Relaxed structures: MgIn2P2

In MgIn2P2, every In atom was replaced by Al or Tl. Each began in the structure of MgIn2P2, and the atoms and the lattice relaxed within its symmetry.

MgIn2P2 (P63/mmc), relaxed in PBEsol (VASP):
{"group": "P6_3/mmc", "cell": {"a": 3.916, "c": 16.888}, "sites": [["In", "4f", "1/3", "2/3", 0.1674], ["Mg", "2a", 0, 0, 0], ["P", "4f", "1/3", "2/3", 0.592]]}

MgIn2P2 (P63/mmc), relaxed in PBEsol+D3(BJ) (GPAW):
{"group": "P6_3/mmc", "cell": {"a": 3.861, "c": 16.67}, "sites": [["In", "4f", "1/3", "2/3", 0.1678], ["Mg", "2a", 0, 0, 0], ["P", "4f", "1/3", "2/3", 0.5915]]}

MgIn2P2 (P63/mmc), relaxed in MS1 (VASP):
{"group": "P6_3/mmc", "cell": {"a": 3.938, "c": 17.043}, "sites": [["In", "4f", "1/3", "2/3", 0.1681], ["Mg", "2a", 0, 0, 0], ["P", "4f", "1/3", "2/3", 0.5928]]}

MgIn2P2 (P63/mmc), relaxed in r2SCAN+rVV10 (VASP):
{"group": "P6_3/mmc", "cell": {"a": 3.918, "c": 16.962}, "sites": [["In", "4f", "1/3", "2/3", 0.1677], ["Mg", "2a", 0, 0, 0], ["P", "4f", "1/3", "2/3", 0.5925]]}

MgIn2P2 (P63/mmc), relaxed in AM05 (SIESTA):
{"group": "P6_3/mmc", "cell": {"a": 3.944, "c": 16.979}, "sites": [["In", "4f", "1/3", "2/3", 0.1674], ["Mg", "2a", 0, 0, 0], ["P", "4f", "1/3", "2/3", 0.5921]]}

MgAl2P2 (P63/mmc), relaxed in PBEsol (VASP):
{"group": "P6_3/mmc", "cell": {"a": 3.71, "c": 16.161}, "sites": [["Al", "4f", "1/3", "2/3", 0.1701], ["Mg", "2a", 0, 0, 0], ["P", "4f", "1/3", "2/3", 0.6033]]}

MgAl2P2 (P63/mmc), relaxed in PBEsol+D3(BJ) (GPAW):
{"group": "P6_3/mmc", "cell": {"a": 3.674, "c": 15.996}, "sites": [["Al", "4f", "1/3", "2/3", 0.1701], ["Mg", "2a", 0, 0, 0], ["P", "4f", "1/3", "2/3", 0.6024]]}

MgAl2P2 (P63/mmc), relaxed in MS1 (VASP):
{"group": "P6_3/mmc", "cell": {"a": 3.728, "c": 16.257}, "sites": [["Al", "4f", "1/3", "2/3", 0.17], ["Mg", "2a", 0, 0, 0], ["P", "4f", "1/3", "2/3", 0.6045]]}

MgAl2P2 (P63/mmc), relaxed in r2SCAN+rVV10 (VASP):
{"group": "P6_3/mmc", "cell": {"a": 3.715, "c": 16.15}, "sites": [["Al", "4f", "1/3", "2/3", 0.1699], ["Mg", "2a", 0, 0, 0], ["P", "4f", "1/3", "2/3", 0.6038]]}

MgAl2P2 (P63/mmc), relaxed in AM05 (SIESTA):
{"group": "P6_3/mmc", "cell": {"a": 3.72, "c": 16.233}, "sites": [["Al", "4f", "1/3", "2/3", 0.1703], ["Mg", "2a", 0, 0, 0], ["P", "4f", "1/3", "2/3", 0.6037]]}

MgTl2P2 (P63/mmc), relaxed in PBEsol (VASP):
{"group": "P6_3/mmc", "cell": {"a": 4.007, "c": 17.064}, "sites": [["Mg", "2a", 0, 0, 0], ["P", "4f", "1/3", "2/3", 0.5859], ["Tl", "4f", "1/3", "2/3", 0.1654]]}

MgTl2P2 (P63/mmc), relaxed in PBEsol+D3(BJ) (GPAW):
{"group": "P6_3/mmc", "cell": {"a": 3.936, "c": 16.843}, "sites": [["Mg", "2a", 0, 0, 0], ["P", "4f", "1/3", "2/3", 0.5862], ["Tl", "4f", "1/3", "2/3", 0.1663]]}

MgTl2P2 (P63/mmc), relaxed in MS1 (VASP):
{"group": "P6_3/mmc", "cell": {"a": 4.03, "c": 17.168}, "sites": [["Mg", "2a", 0, 0, 0], ["P", "4f", "1/3", "2/3", 0.5867], ["Tl", "4f", "1/3", "2/3", 0.166]]}

MgTl2P2 (P63/mmc), relaxed in r2SCAN+rVV10 (VASP):
{"group": "P6_3/mmc", "cell": {"a": 4.004, "c": 17.149}, "sites": [["Mg", "2a", 0, 0, 0], ["P", "4f", "1/3", "2/3", 0.5865], ["Tl", "4f", "1/3", "2/3", 0.166]]}

MgTl2P2 (P63/mmc), relaxed in AM05 (SIESTA):
{"group": "P6_3/mmc", "cell": {"a": 4.05, "c": 17.198}, "sites": [["Mg", "2a", 0, 0, 0], ["P", "4f", "1/3", "2/3", 0.5844], ["Tl", "4f", "1/3", "2/3", 0.1645]]}

MgAl2P2 (P63/mmc), held on the lattice of MgIn2P2, relaxed in r2SCAN (VASP):
{"group": "P6_3/mmc", "cell": {"a": 3.932, "c": 17.008}, "sites": [["Al", "4f", "1/3", "2/3", 0.1697], ["Mg", "2a", 0, 0, 0], ["P", "4f", "1/3", "2/3", 0.6072]]}

MgAl2P2 (P63/mmc), held on the lattice of MgIn2P2, relaxed in PBEsol (VASP):
{"group": "P6_3/mmc", "cell": {"a": 3.916, "c": 16.888}, "sites": [["Al", "4f", "1/3", "2/3", 0.1693], ["Mg", "2a", 0, 0, 0], ["P", "4f", "1/3", "2/3", 0.6063]]}

MgAl2P2 (P63/mmc), held on the lattice of MgIn2P2, relaxed in PBEsol+D3(BJ) (GPAW):
{"group": "P6_3/mmc", "cell": {"a": 3.861, "c": 16.67}, "sites": [["Al", "4f", "1/3", "2/3", 0.1695], ["Mg", "2a", 0, 0, 0], ["P", "4f", "1/3", "2/3", 0.6052]]}

MgAl2P2 (P63/mmc), held on the lattice of MgIn2P2, relaxed in MS1 (VASP):
{"group": "P6_3/mmc", "cell": {"a": 3.937, "c": 17.044}, "sites": [["Al", "4f", "1/3", "2/3", 0.17], ["Mg", "2a", 0, 0, 0], ["P", "4f", "1/3", "2/3", 0.6079]]}

MgAl2P2 (P63/mmc), held on the lattice of MgIn2P2, relaxed in r2SCAN+rVV10 (VASP):
{"group": "P6_3/mmc", "cell": {"a": 3.918, "c": 16.963}, "sites": [["Al", "4f", "1/3", "2/3", 0.1697], ["Mg", "2a", 0, 0, 0], ["P", "4f", "1/3", "2/3", 0.6069]]}

MgAl2P2 (P63/mmc), held on the lattice of MgIn2P2, relaxed in AM05 (SIESTA):
{"group": "P6_3/mmc", "cell": {"a": 3.944, "c": 16.979}, "sites": [["Al", "4f", "1/3", "2/3", 0.1699], ["Mg", "2a", 0, 0, 0], ["P", "4f", "1/3", "2/3", 0.6075]]}
